Relaxed surfaces of Fe7Al (I4/mmm)

Miller indices refer to the conventional cell with roughly a = 4.1 Å, c = 11.5 Å. A slab's termination, or an adsorbate's site, needn't be the most stable one. Unless it was free, the lattice is the bulk crystal's, which may come from another functional.

A (114) slab (6 Al and 42 Fe atoms, net moment 109.6 μB), relaxed in r2SCAN:
48
Lattice="5.7518 0 0 2.8759 8.1233 0 0 0 24.3524" pbc="T T F"
Al 2.876 2.046 6.989
Fe 5.752 2.015 7.146
Fe 5.752 6.088 7.109
Fe 4.343 8.076 7.094
Fe 7.161 8.076 7.094
Fe 4.339 4.108 7.152
Fe 7.164 4.108 7.152
Fe 2.876 6.125 7.154
Fe 1.44 2.049 9.123
Fe 4.312 2.049 9.123
Fe 2.876 4.034 9.099
Fe 5.752 4.072 9.146
Fe 4.306 6.059 9.101
Fe 7.198 6.059 9.101
Fe 5.752 8.111 9.129
Al 2.876 8.122 9.16
Fe 5.752 1.989 11.135
Fe 1.444 4.008 11.13
Fe 4.307 4.008 11.13
Fe 1.441 0.004 11.206
Fe 4.311 0.004 11.206
Fe 2.876 2.023 11.163
Fe 2.876 6.071 11.166
Al 5.752 6.065 11.153
Fe 1.441 1.966 13.146
Fe 4.311 1.966 13.146
Al 2.876 4.029 13.199
Fe 5.752 4.023 13.187
Fe 4.32 6.086 13.222
Fe 7.183 6.086 13.222
Fe 2.876 8.105 13.217
Fe 5.752 8.071 13.189
Fe 2.876 1.982 15.224
Al 5.752 1.972 15.192
Fe 2.876 6.022 15.207
Fe 4.316 8.045 15.229
Fe 7.188 8.045 15.229
Fe 1.43 4.035 15.251
Fe 4.322 4.035 15.251
Fe 5.752 6.059 15.254
Fe 2.876 4.006 17.244
Fe 5.752 3.968 17.199
Fe 4.288 5.985 17.201
Fe 7.215 5.985 17.201
Fe 2.876 8.078 17.206
Fe 1.467 2.018 17.259
Fe 4.285 2.018 17.259
Al 5.752 8.048 17.363

A (100) slab (6 Al and 42 Fe atoms, net moment 108.9 μB), relaxed in r2SCAN:
48
Lattice="4.0672 0 0 0 11.4726 0 0 0 24.3079" pbc="T T F"
Fe 2.034 1.475 7.047
Al 0 5.736 6.974
Fe 2.034 9.998 7.047
Fe 0 2.908 7.077
Fe 2.034 4.263 7.131
Fe 2.034 7.21 7.131
Fe 0 8.565 7.077
Fe 0 0 7.193
Al 2.034 0 9.119
Fe 0 1.475 9.098
Fe 2.034 2.84 9.088
Fe 0 4.269 9.083
Fe 2.034 5.736 9.106
Fe 0 7.204 9.083
Fe 2.034 8.632 9.088
Fe 0 9.998 9.098
Fe 0 0 11.141
Fe 2.034 1.477 11.148
Fe 0 2.896 11.131
Fe 2.034 4.258 11.143
Al 0 5.736 11.116
Fe 2.034 7.214 11.143
Fe 0 8.576 11.131
Fe 2.034 9.996 11.148
Al 2.034 0 13.191
Fe 0 1.478 13.164
Fe 2.034 2.84 13.177
Fe 0 4.259 13.16
Fe 2.034 5.736 13.167
Fe 0 7.213 13.16
Fe 2.034 8.633 13.177
Fe 0 9.995 13.164
Fe 0 0 15.202
Fe 2.034 1.467 15.225
Fe 0 2.896 15.22
Fe 2.034 4.261 15.21
Al 0 5.736 15.189
Fe 2.034 7.211 15.21
Fe 0 8.577 15.22
Fe 2.034 10.005 15.225
Fe 2.034 5.736 17.115
Fe 0 1.473 17.177
Fe 2.034 2.829 17.231
Fe 2.034 8.644 17.231
Fe 0 9.999 17.177
Al 2.034 0 17.334
Fe 0 4.262 17.261
Fe 0 7.211 17.261

A (112) slab (8 Al and 56 Fe atoms, net moment 148.8 μB), relaxed in r2SCAN:
64
Lattice="5.7518 0 0 0 12.8337 0 0 0 24.4468" pbc="T T F"
Fe 2.876 7.743 7.21
Fe 0 7.8 7.227
Fe 1.395 5.853 7.755
Fe 4.357 5.853 7.755
Fe 1.348 12.319 7.853
Fe 4.404 12.319 7.853
Al 2.876 3.835 8.232
Al 2.876 10.298 8.243
Fe 0 3.842 8.368
Fe 0 10.317 8.412
Fe 1.474 1.847 8.927
Fe 4.278 1.847 8.927
Fe 1.464 8.343 9.007
Fe 4.288 8.343 9.007
Fe 2.876 6.387 9.63
Fe 2.876 12.813 9.644
Fe 0 0.055 9.716
Fe 0 6.444 9.662
Fe 1.439 4.495 10.252
Fe 4.313 4.495 10.252
Fe 1.445 10.929 10.319
Fe 4.306 10.929 10.319
Al 0 2.531 10.887
Fe 2.876 2.536 10.899
Al 0 8.957 10.95
Fe 2.876 8.977 10.969
Fe 1.443 0.598 11.606
Fe 4.309 0.598 11.606
Fe 1.445 6.993 11.555
Fe 4.306 6.993 11.555
Fe 0 5.082 12.194
Fe 2.876 5.116 12.197
Fe 0 11.529 12.249
Fe 2.876 11.563 12.252
Fe 1.433 3.213 12.841
Fe 4.319 3.213 12.841
Fe 1.43 9.652 12.892
Fe 4.321 9.652 12.892
Fe 0 1.275 13.548
Fe 0 7.668 13.478
Al 2.876 7.688 13.497
Al 2.876 1.28 13.56
Fe 1.43 5.715 14.128
Fe 4.321 5.715 14.128
Fe 1.437 12.15 14.195
Fe 4.315 12.15 14.195
Fe 2.876 3.757 14.73
Fe 0 3.832 14.803
Fe 2.876 10.201 14.785
Fe 0 10.258 14.816
Fe 1.412 8.302 15.44
Fe 4.34 8.302 15.44
Fe 1.402 1.964 15.52
Fe 4.35 1.964 15.52
Fe 2.876 6.328 16.034
Fe 2.876 12.803 16.079
Al 0 6.347 16.204
Al 0 12.81 16.215
Fe 1.528 4.326 16.594
Fe 4.224 4.326 16.594
Fe 1.481 10.792 16.692
Fe 4.271 10.792 16.692
Fe 2.876 8.845 17.22
Fe 0 8.902 17.237

A (001) slab (2 Al and 14 Fe atoms, net moment 36.7 μB), relaxed in r2SCAN with the first 8 atoms held:
16
Lattice="4.0672 0 0 0 4.0672 0 0 0 24.1374" pbc="T T F"
Fe 2.034 0 9.856
Fe 0 2.034 9.856
Al 0 0 11.331
Fe 2.034 2.034 11.331
Fe 2.034 0 12.806
Fe 0 2.034 12.806
Fe 0 0 14.173
Fe 2.034 2.034 14.225
Fe 2.034 0 7.094
Fe 0 2.034 7.094
Fe 2.034 2.034 8.43
Fe 0 0 8.452
Fe 2.034 0 15.619
Fe 0 2.034 15.619
Fe 0 0 16.933
Al 2.034 2.034 16.995

A (314) slab (9 Al and 63 Fe atoms, net moment 167.9 μB), relaxed in r2SCAN:
72
Lattice="6.4168 0 0 2.5779 12.6005 0 0 0 23.5621" pbc="T T F"
Fe 3.357 0.043 7.028
Fe 0.841 3.139 7.135
Fe 3.998 11.133 7.137
Fe 5.208 1.614 7.205
Fe 2.67 4.802 7.169
Fe 4.545 6.482 7.199
Al 6.53 8.007 7.152
Fe 2.026 9.665 7.156
Al 5.098 4.153 8.136
Fe 1.332 0.976 8.192
Fe 3.14 2.601 8.21
Fe 7.034 5.767 8.214
Fe 2.477 7.399 8.195
Fe 4.411 8.904 8.179
Fe 8.352 12.03 8.195
Fe 6.391 10.504 8.29
Al 3.864 0.528 9.446
Fe 5.825 2.097 9.413
Fe 1.264 3.687 9.392
Fe 3.184 5.283 9.387
Fe 2.592 9.984 9.45
Fe 4.464 11.565 9.437
Fe 5.129 6.861 9.467
Fe 7.107 8.419 9.5
Fe 6.383 0.008 10.584
Fe 1.88 1.584 10.565
Fe 3.843 3.151 10.58
Fe 5.798 4.729 10.594
Fe 1.296 6.304 10.604
Fe 3.156 7.896 10.621
Al 5.118 9.447 10.612
Fe 7.089 11.021 10.642
Fe 1.87 4.214 11.739
Fe 4.52 1.045 11.788
Fe 6.427 2.626 11.764
Al 3.839 5.779 11.781
Fe 5.808 7.343 11.823
Fe 7.668 8.931 11.798
Fe 3.158 10.512 11.775
Fe 5.128 12.079 11.781
Fe 0.589 0.536 12.92
Fe 4.522 3.662 12.941
Al 2.56 2.11 12.95
Fe 6.382 5.253 12.958
Fe 1.88 6.828 12.968
Fe 3.835 8.406 12.982
Fe 5.798 9.973 12.997
Fe 7.711 11.549 12.978
Fe 5.086 1.573 14.112
Fe 6.988 3.138 14.062
Fe 2.549 4.696 14.095
Fe 8.269 9.46 14.149
Al 3.814 11.029 14.117
Fe 5.792 12.593 14.125
Fe 4.494 6.274 14.175
Fe 6.414 7.87 14.17
Fe 1.287 1.053 15.272
Fe 7.061 5.79 15.349
Fe 3.266 2.654 15.383
Fe 5.201 4.159 15.367
Al 2.58 7.404 15.426
Fe 4.538 8.956 15.352
Fe 6.346 10.581 15.37
Fe 8.321 12.127 15.367
Fe 3.68 0.424 16.425
Fe 5.652 1.892 16.406
Al 1.148 3.55 16.41
Fe 3.133 5.075 16.363
Fe 5.008 6.756 16.393
Fe 6.836 8.418 16.427
Fe 2.47 9.943 16.357
Fe 4.321 11.514 16.534

A (113) slab (9 Al and 63 Fe atoms, net moment 166.1 μB), relaxed in r2SCAN with the first 28 atoms held:
72
Lattice="5.7518 0 0 2.8759 14.3547 0 0 0 24.1867" pbc="T T F"
Fe 2.876 8.585 10.19
Fe 5.752 8.626 10.221
Fe 1.438 6.628 10.518
Fe 4.314 6.628 10.518
Fe 2.876 4.585 10.78
Al 5.752 4.585 10.78
Fe 1.438 2.541 11.043
Fe 4.314 2.541 11.043
Fe 5.752 0.543 11.339
Fe 2.876 0.584 11.371
Fe 4.314 12.941 11.667
Fe 7.19 12.941 11.667
Fe 2.876 10.898 11.93
Al 5.752 10.898 11.93
Fe 4.314 8.854 12.192
Fe 7.19 8.854 12.192
Fe 2.876 6.898 12.52
Fe 5.752 6.856 12.489
Fe 1.438 4.899 12.816
Fe 4.314 4.899 12.816
Al 2.876 2.856 13.079
Fe 5.752 2.856 13.079
Fe 1.438 0.813 13.341
Fe 4.314 0.813 13.341
Fe 5.752 13.169 13.638
Fe 2.876 13.211 13.669
Fe 4.314 11.212 13.965
Fe 7.19 11.212 13.965
Al 2.876 0.064 7.238
Fe 1.35 2.115 7.192
Fe 4.402 2.115 7.192
Fe 5.752 0.05 7.408
Fe 4.355 12.322 7.591
Fe 7.149 12.322 7.591
Fe 5.752 10.346 7.912
Fe 2.876 10.4 7.961
Fe 4.328 8.397 8.239
Fe 7.176 8.397 8.239
Al 2.876 6.326 8.414
Fe 5.752 6.337 8.537
Fe 1.468 4.259 8.704
Fe 4.284 4.259 8.704
Fe 2.876 2.291 9.032
Fe 5.752 2.351 9.112
Fe 1.444 0.314 9.355
Fe 4.308 0.314 9.355
Al 2.876 12.636 9.631
Fe 5.752 12.636 9.618
Fe 4.31 10.591 9.892
Fe 7.193 10.591 9.892
Al 2.876 9.165 14.218
Fe 5.752 9.174 14.235
Fe 1.432 7.138 14.517
Fe 4.32 7.138 14.517
Fe 2.876 5.124 14.768
Fe 5.752 5.172 14.812
Fe 1.42 3.149 15.1
Fe 4.332 3.149 15.1
Fe 2.876 1.122 15.339
Al 5.752 1.125 15.468
Fe 4.325 13.414 15.622
Fe 7.179 13.414 15.622
Fe 2.876 11.416 15.898
Fe 5.752 11.473 15.951
Fe 4.349 9.504 16.249
Fe 7.154 9.504 16.249
Fe 2.876 7.47 16.466
Al 5.752 7.436 16.63
Fe 1.485 5.38 16.75
Fe 4.266 5.38 16.75
Fe 2.876 3.371 16.952
Fe 5.752 3.432 16.972

A (312) slab (9 Al and 63 Fe atoms, net moment 166.5 μB), relaxed in r2SCAN:
72
Lattice="6.4168 0 0 1.2611 11.7829 0 0 0 25.4236" pbc="T T F"
Fe 2.606 1.329 7.193
Fe 3.322 10.695 7.439
Fe 5.814 4.888 7.497
Al 5.117 2.356 7.688
Fe 2.584 8.2 7.802
Fe 1.87 5.762 8.002
Fe 5.679 11.719 8.031
Fe 1.196 3.384 8.293
Fe 5.156 9.286 8.312
Fe 0.635 0.963 8.598
Fe 4.538 6.873 8.606
Al 1.224 10.317 8.865
Fe 3.849 4.504 8.961
Fe 6.989 7.932 9.221
Fe 3.154 2.132 9.264
Fe 6.449 5.632 9.609
Fe 3.801 11.53 9.576
Fe 5.803 3.251 9.899
Fe 3.232 9.152 9.866
Fe 5.115 0.852 10.212
Al 2.558 6.758 10.221
Fe 1.891 4.334 10.495
Fe 5.731 10.226 10.482
Fe 1.282 1.967 10.823
Fe 5.099 7.84 10.807
Fe 1.921 11.371 11.136
Fe 4.503 5.487 11.162
Al 3.847 3.078 11.449
Fe 1.265 8.973 11.438
Fe 3.157 0.693 11.788
Fe 7.007 6.582 11.778
Fe 6.383 4.199 12.074
Fe 3.853 10.117 12.081
Fe 5.801 1.836 12.421
Fe 3.229 7.741 12.421
Fe 2.55 5.327 12.712
Al 6.389 11.219 12.712
Fe 1.871 2.914 13.003
Fe 5.716 8.819 13.003
Fe 1.247 0.538 13.343
Fe 5.134 6.456 13.35
Fe 4.51 4.073 13.645
Fe 1.943 9.962 13.636
Fe 3.835 1.682 13.986
Al 1.253 7.577 13.974
Fe 0.597 5.168 14.261
Fe 4.44 11.067 14.288
Fe 6.418 2.815 14.617
Fe 3.818 8.688 14.601
Fe 5.786 0.429 14.942
Fe 3.209 6.321 14.929
Al 2.542 3.897 15.202
Fe 6.402 9.803 15.212
Fe 5.714 7.404 15.525
Fe 1.868 1.503 15.557
Fe 5.068 5.023 15.815
Fe 2.56 10.908 15.848
Fe 4.528 2.723 16.202
Fe 1.947 8.523 16.159
Fe 1.251 6.151 16.463
Al 3.876 0.338 16.559
Fe 0.562 3.782 16.817
Fe 4.465 9.692 16.826
Fe 6.361 1.369 17.111
Fe 3.904 7.271 17.131
Fe 3.23 4.893 17.421
Fe 7.099 10.719 17.393
Fe 2.516 2.455 17.622
Al 6.4 8.299 17.735
Fe 5.703 5.766 17.927
Fe 3.039 11.743 17.984
Fe 2.494 9.326 18.231

A (215) slab (8 Al and 56 Fe atoms, net moment 147.6 μB), relaxed in r2SCAN with the first 24 atoms held:
64
Lattice="8.6174 0 0 -3.8184 7.7252 0 0 0 25.3392" pbc="T T F"
Fe 3.818 2.981 10.633
Fe 6.24 3.618 10.837
Fe 0.007 4.278 11.006
Fe 2.357 4.96 11.142
Al 4.778 5.597 11.346
Fe -1.417 6.234 11.55
Fe 0.932 6.915 11.686
Fe 3.316 7.576 11.855
Fe 0.939 0.487 12.059
Fe 3.361 1.124 12.263
Fe 5.745 1.784 12.431
Fe -0.523 2.466 12.568
Al 1.899 3.103 12.771
Fe 4.321 3.74 12.975
Fe -1.947 4.422 13.112
Fe 0.437 5.082 13.28
Fe 2.859 5.719 13.484
Fe 5.28 6.356 13.688
Fe -0.953 7.016 13.857
Fe 1.397 7.697 13.993
Al 7.637 0.609 14.197
Fe 1.441 1.246 14.401
Fe 3.791 1.928 14.537
Fe 6.175 2.588 14.706
Al 0.023 5.352 7.186
Fe 2.476 6.099 7.373
Fe 4.884 6.622 7.498
Fe -1.395 7.39 7.568
Fe 4.794 0.242 7.893
Fe 7.223 0.832 7.979
Fe 0.995 1.512 8.178
Fe 3.33 2.276 8.308
Al 5.767 2.881 8.399
Fe -0.462 3.436 8.698
Fe 1.848 4.172 8.797
Fe 4.227 4.773 8.97
Fe -1.907 5.44 9.131
Fe 0.509 6.126 9.45
Fe 2.911 6.768 9.593
Fe -3.345 7.432 9.708
Al 2.879 0.386 9.94
Fe 5.298 1.026 10.129
Fe 7.648 1.677 10.254
Fe 1.402 2.356 10.413
Fe -0.021 3.227 14.903
Fe 2.398 3.876 15.123
Fe 4.765 4.509 15.304
Fe -1.494 5.178 15.417
Al 0.91 5.845 15.601
Fe 3.338 6.489 15.82
Fe -2.903 7.162 15.95
Fe 3.34 0.133 16.272
Fe 5.763 0.751 16.318
Fe -0.444 1.415 16.576
Fe 1.885 2.073 16.641
Fe 4.205 2.665 16.889
Al 6.632 3.313 17.123
Fe 0.473 3.931 17.225
Fe 2.775 4.746 17.381
Fe 5.188 5.364 17.534
Fe -1 5.857 17.653
Fe 1.346 6.704 17.923
Fe 3.78 7.286 18.049
Fe 1.422 0.165 18.102

A (217) slab (9 Al and 63 Fe atoms, net moment 166.2 μB), relaxed in r2SCAN with the first 27 atoms held:
72
Lattice="8.6174 0 0 -0.9598 9.0437 0 0 0 24.9346" pbc="T T F"
Fe 0.007 5.488 10.559
Fe 6.24 6.15 10.723
Fe 3.818 6.807 10.844
Fe 1.397 7.465 10.966
Fe 7.63 8.126 11.129
Fe 5.28 8.791 11.331
Al 3.818 0.405 11.453
Fe 1.397 1.063 11.575
Fe 7.664 1.728 11.777
Fe 5.28 2.39 11.94
Fe 2.859 3.047 12.062
Fe 0.437 3.705 12.184
Fe 6.67 4.366 12.347
Fe 4.321 5.031 12.549
Al 1.899 5.689 12.671
Fe -0.523 6.346 12.792
Fe 5.745 7.012 12.994
Fe 3.361 7.673 13.158
Fe 0.939 8.331 13.279
Fe 7.135 8.988 13.401
Fe 5.71 0.606 13.565
Fe 3.361 1.271 13.767
Al 0.939 1.929 13.888
Fe 7.135 2.586 14.01
Fe 4.785 3.251 14.212
Fe 2.401 3.913 14.375
Fe -0.021 4.571 14.497
Fe 1.387 8.366 7.229
Fe 8.58 0.056 7.309
Fe 6.056 0.693 7.481
Fe 3.715 1.384 7.504
Fe 1.421 1.968 7.716
Al 7.631 2.684 7.699
Fe 5.195 3.255 7.945
Fe 2.871 3.98 8.157
Fe 0.476 4.67 8.249
Fe 6.666 5.244 8.471
Fe 4.231 5.969 8.506
Fe 1.915 6.561 8.769
Fe -0.409 7.221 8.837
Al 5.808 7.865 8.983
Fe 3.351 8.548 9.025
Fe 1.925 0.199 9.357
Fe 8.133 0.881 9.487
Fe 5.709 1.541 9.649
Fe 3.303 2.197 9.765
Fe 0.923 2.862 9.9
Fe 7.19 3.515 10.094
Al 4.775 4.185 10.244
Fe 2.358 4.816 10.365
Fe 6.181 5.208 14.634
Fe 3.797 5.886 14.783
Fe 1.444 6.545 14.986
Al 7.638 7.205 15.089
Fe 5.231 7.86 15.211
Fe 2.867 8.543 15.426
Fe 1.432 0.154 15.577
Fe 7.605 0.826 15.799
Fe 5.13 1.504 15.904
Fe 2.782 2.171 16.021
Fe 0.444 2.875 16.166
Al 6.656 3.405 16.419
Fe 4.244 4.135 16.46
Fe 1.902 4.778 16.655
Fe -0.439 5.398 16.769
Fe 5.75 6.115 16.844
Fe 3.315 6.718 17.03
Fe 0.921 7.438 17.169
Fe 7.232 8.037 17.453
Al 4.831 8.717 17.489
Fe 3.341 0.367 17.589
Fe 0.98 1.026 17.682

A (110) slab (4 Al and 28 Fe atoms, net moment 74.3 μB), relaxed in r2SCAN with the first 16 atoms held:
32
Lattice="5.7518 0 0 -2.8759 5.7363 0 0 0 24.2057" pbc="T T F"
Fe 1.438 1.475 9.946
Fe 4.314 1.475 9.946
Fe -1.438 4.261 9.946
Fe 1.438 4.261 9.946
Al 0 0 11.384
Fe 2.876 0 11.384
Fe 0 2.842 11.384
Fe 2.876 2.894 11.384
Fe 1.438 1.475 12.822
Fe 4.314 1.475 12.822
Fe -1.438 4.261 12.822
Fe 1.438 4.261 12.822
Fe 0 0 14.26
Al 2.876 0 14.26
Fe 2.876 2.842 14.26
Fe 0 2.894 14.26
Fe 1.309 1.515 7.058
Fe 4.443 1.515 7.058
Fe -1.567 4.221 7.058
Fe 1.567 4.221 7.058
Fe 0 0 8.512
Al 2.876 0 8.465
Fe 2.876 2.803 8.473
Fe 0 2.933 8.473
Fe 1.449 1.464 15.724
Fe 4.302 1.464 15.724
Fe -1.427 4.272 15.724
Fe 1.427 4.272 15.724
Fe 2.876 0 17.042
Fe 0 2.778 17.045
Fe 2.876 2.959 17.045
Al 0 0 17.126

A (301) slab (8 Al and 56 Fe atoms, net moment 146.6 μB), relaxed in r2SCAN with the first 24 atoms held:
64
Lattice="4.0672 0 0 -2.0336 17.3286 0 0 0 24.7377" pbc="T T F"
Fe 2.034 16.851 10.436
Fe 2.034 0.988 10.609
Fe 0 2.397 10.776
Fe 2.034 3.754 10.936
Al 0 5.219 11.109
Fe 2.034 6.684 11.282
Fe 0 8.042 11.443
Fe 2.034 9.451 11.609
Fe 0 10.916 11.782
Fe 2.034 12.381 11.955
Fe 0 13.79 12.122
Fe 2.034 15.148 12.282
Al 0 16.613 12.455
Fe 0 0.749 12.629
Fe 2.034 2.107 12.789
Fe 0 3.516 12.955
Fe 2.034 4.981 13.129
Fe 0 6.446 13.302
Fe 2.034 7.855 13.468
Fe 0 9.212 13.629
Al 2.034 10.677 13.802
Fe 0 12.142 13.975
Fe 2.034 13.5 14.135
Fe 0 14.909 14.302
Al 0 5.697 7.19
Fe 2.034 7.179 7.285
Fe 0 8.488 7.445
Fe 2.034 9.933 7.541
Fe 0 11.377 7.865
Fe 2.034 12.861 7.89
Fe 0 14.283 8.09
Fe 2.034 15.624 8.3
Al 0 17.106 8.317
Fe 0 1.217 8.662
Fe 2.034 2.559 8.703
Fe 0 3.925 8.92
Fe 2.034 5.435 9.075
Fe 0 6.929 9.289
Fe 2.034 8.338 9.413
Fe 0 9.699 9.59
Al 2.034 11.155 9.767
Fe 0 12.623 9.929
Fe 2.034 13.98 10.076
Fe 0 15.401 10.247
Fe 2.034 16.372 14.465
Fe 2.034 0.495 14.661
Fe 0 1.915 14.833
Fe 2.034 3.274 14.98
Al 0 4.747 15.139
Fe 2.034 6.221 15.321
Fe 0 7.589 15.497
Fe 0 10.485 15.705
Fe 2.034 9.069 15.778
Fe 2.034 11.884 16.068
Fe 0 13.311 16.157
Fe 2.034 14.666 16.252
Fe 0 0.268 16.599
Al 0 16.11 16.583
Fe 2.034 1.62 16.822
Fe 0 3.032 17.014
Fe 2.034 4.522 17.038
Fe 0 5.968 17.358
Fe 2.034 7.317 17.52
Fe 0 8.821 17.475

A (213) slab (7 Al and 49 Fe atoms, net moment 129.3 μB), relaxed in r2SCAN with the first 22 atoms held:
56
Lattice="6.4168 0 0 1.2889 9.0027 0 0 0 25.4038" pbc="T T F"
Fe 5.802 0.088 10.567
Fe 5.128 7.534 10.755
Fe 3.165 5.978 10.942
Fe 1.252 4.414 11.154
Fe 5.802 2.844 11.388
Al 3.839 1.288 11.576
Fe 3.165 8.734 11.764
Fe 1.298 7.164 11.998
Fe 5.802 5.6 12.21
Fe 3.839 4.044 12.397
Fe 1.876 2.488 12.585
Fe 6.38 0.924 12.797
Fe 5.802 8.356 13.031
Al 3.839 6.8 13.218
Fe 1.876 5.244 13.406
Fe 6.426 3.674 13.64
Fe 4.513 2.11 13.852
Fe 2.55 0.554 14.04
Fe 1.876 8 14.227
Fe 6.38 6.436 14.439
Fe 4.513 4.866 14.673
Al 2.55 3.31 14.861
Fe 3.951 8.793 7.205
Fe 2.14 7.119 7.339
Fe 4.579 3.985 7.629
Fe 6.477 5.595 7.606
Fe 2.628 2.415 7.923
Fe 0.689 0.88 8.112
Al 6.409 8.272 8.226
Fe 4.426 6.703 8.452
Fe 2.608 5.072 8.675
Fe 0.632 3.519 8.853
Fe 5.093 2.028 9.118
Fe 3.187 0.463 9.325
Fe 2.559 7.912 9.514
Fe 7.108 6.338 9.737
Al 5.148 4.788 9.949
Fe 3.17 3.232 10.128
Fe 1.29 1.654 10.346
Fe 0.595 1.739 15.059
Fe 5.122 0.174 15.302
Fe 4.486 7.612 15.527
Fe 2.536 6.036 15.658
Fe 6.985 4.489 15.839
Fe 5.059 2.951 16.036
Fe 3.242 1.396 16.371
Al 2.56 8.883 16.614
Fe 7.046 7.265 16.748
Fe 5.161 5.673 16.966
Fe 3.237 4.15 17.191
Fe 1.171 2.6 17.278
Fe 5.588 1.094 17.462
Fe 5.015 8.37 17.677
Fe 3.092 6.696 17.852
Al 1.096 5.183 18.13
Fe 5.512 3.568 18.24

A (301) slab (8 Al and 56 Fe atoms, net moment 146.9 μB), relaxed in r2SCAN with the first 24 atoms held:
64
Lattice="4.0672 0 0 -2.0336 17.3286 0 0 0 24.7377" pbc="T T F"
Al 2.034 11.155 10.436
Fe 0 12.62 10.609
Fe 2.034 13.977 10.769
Fe 0 15.386 10.936
Fe 2.034 16.851 11.109
Fe 2.034 0.988 11.282
Fe 0 2.397 11.449
Fe 2.034 3.754 11.609
Al 0 5.219 11.782
Fe 2.034 6.684 11.955
Fe 0 8.042 12.116
Fe 2.034 9.451 12.282
Fe 0 10.916 12.455
Fe 2.034 12.381 12.629
Fe 0 13.79 12.795
Fe 2.034 15.148 12.955
Al 0 16.613 13.129
Fe 0 0.749 13.302
Fe 2.034 2.107 13.462
Fe 0 3.516 13.629
Fe 2.034 4.981 13.802
Fe 0 6.446 13.975
Fe 2.034 7.855 14.141
Fe 0 9.212 14.302
Fe 0 0.04 7.236
Fe 2.034 1.558 7.256
Fe 0 2.93 7.437
Al 0 5.732 7.628
Fe 2.034 4.278 7.658
Fe 2.034 7.16 7.98
Fe 0 8.519 8.075
Fe 2.034 9.941 8.21
Fe 0 11.385 8.538
Fe 2.034 12.86 8.556
Fe 0 14.267 8.722
Fe 2.034 15.59 9.02
Al 0 17.033 8.985
Fe 0 1.212 9.245
Fe 2.034 2.599 9.425
Fe 0 4.017 9.576
Fe 2.034 5.467 9.775
Fe 0 6.923 9.921
Fe 2.034 8.34 10.084
Fe 0 9.69 10.255
Al 2.034 10.68 14.472
Fe 0 12.139 14.651
Fe 2.034 13.49 14.823
Fe 0 14.906 14.982
Fe 2.034 16.36 15.13
Fe 2.034 0.48 15.325
Fe 0 1.905 15.476
Fe 2.034 3.294 15.792
Al 0 4.781 15.821
Fe 2.034 6.238 15.941
Fe 0 7.57 16.132
Fe 2.034 8.977 16.343
Fe 0 10.453 16.375
Fe 2.034 11.89 16.7
Fe 0 13.313 16.823
Fe 2.034 14.66 16.938
Fe 0 0.235 17.25
Al 0 16.084 17.258
Fe 2.034 1.51 17.512
Fe 0 2.919 17.549

A (217) slab (9 Al and 63 Fe atoms, net moment 166.2 μB), relaxed in r2SCAN with the first 27 atoms held:
72
Lattice="8.6174 0 0 -0.9598 9.0437 0 0 0 24.8961" pbc="T T F"
Fe 7.63 8.126 10.521
Fe 5.28 8.791 10.723
Al 3.818 0.405 10.844
Fe 1.397 1.063 10.966
Fe 7.664 1.728 11.168
Fe 5.28 2.39 11.331
Fe 2.859 3.047 11.453
Fe 0.437 3.705 11.575
Fe 6.67 4.366 11.738
Fe 4.321 5.031 11.94
Al 1.899 5.689 12.062
Fe -0.523 6.346 12.184
Fe 5.745 7.012 12.386
Fe 3.361 7.673 12.549
Fe 0.939 8.331 12.671
Fe 7.135 8.988 12.792
Fe 5.71 0.606 12.956
Fe 3.361 1.271 13.158
Al 0.939 1.929 13.279
Fe 7.135 2.586 13.401
Fe 4.785 3.251 13.603
Fe 2.401 3.913 13.767
Fe -0.021 4.571 13.888
Fe 6.175 5.228 14.01
Fe 3.791 5.89 14.173
Fe 1.441 6.555 14.375
Al 7.637 7.212 14.497
Fe 1.517 1.954 7.24
Al 7.614 2.668 7.255
Fe 5.133 3.233 7.325
Fe 2.85 4.06 7.588
Fe 0.462 4.685 7.716
Fe 6.623 5.199 7.877
Fe 4.251 5.982 7.963
Fe 1.897 6.618 8.124
Fe -0.458 7.211 8.265
Al 5.748 7.96 8.354
Fe 3.319 8.605 8.457
Fe 1.945 0.125 8.784
Fe 8.239 0.825 8.824
Fe 5.798 1.53 9.011
Fe 3.346 2.126 9.014
Fe 0.943 2.835 9.312
Fe 7.185 3.516 9.534
Al 4.761 4.152 9.647
Fe 2.36 4.823 9.768
Fe 0.001 5.49 9.956
Fe 6.224 6.154 10.1
Fe 3.81 6.83 10.222
Fe 1.397 7.459 10.378
Fe 5.22 7.859 14.637
Fe 2.875 8.517 14.843
Fe 1.463 0.135 14.985
Fe 7.664 0.787 15.093
Fe 5.25 1.472 15.252
Fe 2.845 2.143 15.385
Fe 0.461 2.807 15.57
Al 6.64 3.526 15.818
Fe 4.203 4.158 15.881
Fe 1.848 4.804 16.034
Fe -0.467 5.482 16.154
Fe 5.743 6.13 16.282
Fe 3.308 6.679 16.484
Fe 0.935 7.428 16.629
Fe 7.23 8.123 16.823
Fe 3.318 0.405 17.03
Al 4.762 8.676 17.003
Fe 0.994 1.066 17.215
Fe 7.281 1.597 17.322
Fe 4.817 2.305 17.422
Fe 2.474 3.03 17.598
Fe 0.037 3.641 17.692
